Relaxed crystal structures

TbCuOS (P4/nmm), relaxed in r2SCAN:
{"group": "P4/nmm", "origin": 2, "cell": {"a": 3.817, "c": 8.349}, "sites": [["Tb", "2c", 0.25, 0.25, 0.3615], ["Cu", "2a", 0.75, 0.25, 0], ["O", "2b", 0.75, 0.25, 0.5], ["S", "2c", 0.25, 0.25, 0.8269]]}

TbAgOSe (P4/nmm), relaxed in r2SCAN:
{"group": "P4/nmm", "origin": 2, "cell": {"a": 3.947, "c": 9.424}, "sites": [["Ag", "2a", 0.75, 0.25, 0], ["Tb", "2c", 0.25, 0.25, 0.3827], ["O", "2b", 0.75, 0.25, 0.5], ["Se", "2c", 0.25, 0.25, 0.7914]]}

AcAgOS (P4/nmm), relaxed in r2SCAN:
{"group": "P4/nmm", "origin": 2, "cell": {"a": 4.176, "c": 9.22}, "sites": [["Ag", "2a", 0.75, 0.25, 0], ["Ac", "2c", 0.25, 0.25, 0.3586], ["O", "2b", 0.75, 0.25, 0.5], ["S", "2c", 0.25, 0.25, 0.8171]]}

TbCuOSe (P4/nmm), relaxed in r2SCAN:
{"group": "P4/nmm", "origin": 2, "cell": {"a": 3.88, "c": 8.73}, "sites": [["Tb", "2c", 0.25, 0.25, 0.3703], ["Cu", "2a", 0.75, 0.25, 0], ["O", "2b", 0.75, 0.25, 0.5], ["Se", "2c", 0.25, 0.25, 0.8191]]}

TbAgOS (P4/nmm), relaxed in r2SCAN:
{"group": "P4/nmm", "origin": 2, "cell": {"a": 3.897, "c": 9.05}, "sites": [["Ag", "2a", 0.75, 0.25, 0], ["Tb", "2c", 0.25, 0.25, 0.3758], ["O", "2b", 0.75, 0.25, 0.5], ["S", "2c", 0.25, 0.25, 0.7947]]}
